Relaxed crystal structures

La4AuTe3 (Cmmm), relaxed in r2SCAN:
{"group": "Cmmm", "cell": {"a": 9.281, "b": 12.959, "c": 4.454}, "sites": [["La", "4g", 0.2692, 0, 0], ["La", "4j", 0, 0.2548, 0.5], ["Au", "2c", 0.5, 0, 0.5], ["Te", "2d", 0, 0, 0.5], ["Te", "4e", 0.25, 0.25, 0]]}

BiGeTe3 (R-3), relaxed in r2SCAN:
{"group": "R-3", "cell": {"a": 7.409, "c": 22.503}, "sites": [["Bi", "6c", 0, 0, 0.3332], ["Ge", "6c", 0, 0, 0.0537], ["Te", "18f", 0.3334, -0.0004, 0.0892]]}

Bi2GeTe4 (R-3m), relaxed in r2SCAN:
{"group": "R-3m", "cell": {"a": 4.36, "c": 42.923}, "sites": [["Ge", "3a", 0, 0, 0], ["Bi", "6c", 0, 0, 0.421], ["Te", "6c", 0, 0, 0.1281], ["Te", "6c", 0, 0, 0.2947]]}

Bi2GeTe4 (R-3m), relaxed in r2SCANh:
{"group": "R-3m", "cell": {"a": 4.346, "c": 42.48}, "sites": [["Ge", "3a", 0, 0, 0], ["Bi", "6c", 0, 0, 0.4217], ["Te", "6c", 0, 0, 0.129], ["Te", "6c", 0, 0, 0.2944]]}
